Relaxed structures: P4/nmm SmSF(001) on R3m MoS2(0001)

3 cells of SmSF(001) on 5 of MoS2(0001), with [110] along [10-10]; the film is strained by +0.7% and −3.1% in the plane and +1.4% along its normal. The learned potential PET-MAD placed the film on the substrate, for up to three pairs of terminations. DFT then relaxed up to 6 Å on each side of the interface, with the rest of the substrate held and the rest of the film rigid, and the same atoms of each slab alone.

The interface (18 F, 20 Mo, 58 S and 18 Sm atoms), relaxed in r2SCAN+rVV10:
114
Lattice="0 5.5037 0 -7.9439 -2.7519 0 0 0 57.6" pbc="T T F"
S -6.357 -1.825 7.135
S -4.768 0.927 7.135
S -1.591 0.926 7.135
S -3.18 3.678 7.135
S -0.002 3.678 7.135
Mo -6.358 0.008 8.689
Mo -3.18 0.008 8.689
Mo -0.003 0.009 8.689
Mo -4.769 2.76 8.689
Mo -1.591 2.76 8.689
S -6.357 -1.824 10.243
S -4.768 0.927 10.243
S -1.591 0.928 10.243
S -3.179 3.679 10.243
S -0.002 3.679 10.243
S -6.355 0 13.278
S -3.178 0 13.278
S 0 0 13.278
S -4.766 2.752 13.278
S -1.589 2.752 13.278
Mo -4.766 -0.917 14.832
Mo -6.355 1.835 14.832
Mo -3.178 1.835 14.832
Mo 0 1.835 14.832
Mo -1.589 4.586 14.832
S -6.355 0 16.387
S -3.178 0 16.387
S 0 0 16.387
S -4.766 2.752 16.387
S -1.589 2.752 16.387
S -4.766 -0.917 19.48
S -6.355 1.835 19.48
S -3.178 1.835 19.48
S 0 1.835 19.48
S -1.589 4.586 19.48
Mo -6.355 -1.835 21.035
Mo -4.766 0.917 21.035
Mo -1.589 0.917 21.035
Mo -3.178 3.669 21.035
Mo 0 3.669 21.035
S -4.766 -0.917 22.59
S -6.355 1.835 22.59
S -3.178 1.835 22.59
S 0 1.835 22.59
S -1.589 4.586 22.59
S -6.35 -1.863 25.61
S -7.941 0.891 25.61
S -4.761 0.884 25.611
S -1.587 0.887 25.611
S -3.175 3.635 25.612
Mo -6.351 -0.027 27.162
Mo -3.173 -0.036 27.165
Mo -7.941 2.727 27.161
Mo -4.764 2.717 27.165
Mo -1.585 2.721 27.164
S -6.351 -1.857 28.716
S -7.94 0.899 28.715
S -4.76 0.878 28.719
S -1.587 0.886 28.718
S -3.175 3.624 28.719
S -2.919 -0.508 31.909
S -5.568 2.23 31.906
S -0.271 2.217 31.904
Sm -5.567 -0.523 32.871
Sm -2.92 2.229 32.87
Sm -0.272 4.981 32.873
F -6.891 -1.901 34.435
F -6.892 0.85 34.432
F -4.244 0.854 34.435
F -1.595 0.853 34.437
F -4.244 3.605 34.432
F -1.595 3.603 34.43
Sm -2.92 -0.524 36.001
Sm -5.567 2.227 36.001
Sm -0.271 2.227 36.002
S -5.567 -0.525 36.88
S -2.919 2.227 36.88
S -0.271 4.979 36.88
S -2.918 -0.526 38.914
S -5.566 2.226 38.914
S -0.27 2.226 38.914
Sm -5.566 -0.526 39.799
Sm -2.918 2.226 39.799
Sm -0.27 4.978 39.799
F -6.891 -1.902 41.371
F -6.891 0.85 41.372
F -4.243 0.85 41.371
F -1.595 0.85 41.372
F -4.243 3.601 41.372
F -1.595 3.601 41.371
Sm -2.919 -0.525 42.945
Sm -5.567 2.227 42.945
Sm -0.271 2.227 42.945
S -5.567 -0.525 43.829
S -2.919 2.227 43.829
S -0.271 4.979 43.829
S -2.918 -0.526 45.864
S -5.566 2.226 45.864
S -0.27 2.226 45.864
Sm -5.568 -0.526 46.693
Sm -2.92 2.226 46.693
Sm -0.272 4.978 46.693
F -6.888 -1.9 48.232
F -6.887 0.847 48.233
F -1.591 0.847 48.233
F -4.24 0.851 48.232
F -4.239 3.599 48.233
F -1.592 3.603 48.232
Sm -2.917 -0.531 49.755
Sm -5.566 2.221 49.755
Sm -0.27 2.221 49.755
S -5.564 -0.526 50.712
S -2.916 2.225 50.712
S -0.268 4.977 50.712

The strained slab of P4/nmm SmSF(001) alone (18 F, 18 S and 18 Sm atoms), relaxed in r2SCAN+rVV10:
54
Lattice="0 5.5037 0 -7.9439 -2.7519 0 0 0 32" pbc="T T F"
S -2.918 -0.548 6.515
S -5.566 2.204 6.515
S -0.27 2.204 6.515
Sm -5.566 -0.548 7.492
Sm -2.918 2.204 7.492
Sm -0.27 4.956 7.492
F -6.89 -1.924 9.057
F -6.89 0.828 9.058
F -4.243 0.828 9.057
F -1.594 0.828 9.058
F -4.242 3.58 9.058
F -1.595 3.58 9.057
Sm -2.918 -0.548 10.624
Sm -5.566 2.204 10.624
Sm -0.271 2.204 10.624
S -5.566 -0.547 11.503
S -2.918 2.204 11.503
S -0.271 4.956 11.503
S -2.917 -0.548 13.538
S -5.565 2.203 13.538
S -0.269 2.204 13.538
Sm -5.565 -0.549 14.422
Sm -2.917 2.203 14.422
Sm -0.269 4.955 14.422
F -6.89 -1.925 15.995
F -6.891 0.827 15.996
F -4.242 0.827 15.995
F -1.595 0.827 15.996
F -4.243 3.579 15.996
F -1.594 3.579 15.995
Sm -2.918 -0.548 17.568
Sm -5.566 2.204 17.568
Sm -0.271 2.204 17.568
S -5.566 -0.547 18.452
S -2.918 2.204 18.452
S -0.271 4.956 18.452
S -2.917 -0.548 20.487
S -5.565 2.203 20.487
S -0.269 2.204 20.487
Sm -5.567 -0.549 21.317
Sm -2.919 2.203 21.317
Sm -0.271 4.955 21.317
F -6.887 -1.923 22.856
F -6.886 0.824 22.857
F -4.239 0.829 22.856
F -1.59 0.825 22.857
F -4.238 3.576 22.857
F -1.591 3.58 22.856
Sm -2.917 -0.553 24.379
Sm -5.565 2.198 24.379
Sm -0.269 2.198 24.379
S -5.564 -0.549 25.336
S -2.916 2.203 25.336
S -0.268 4.955 25.336
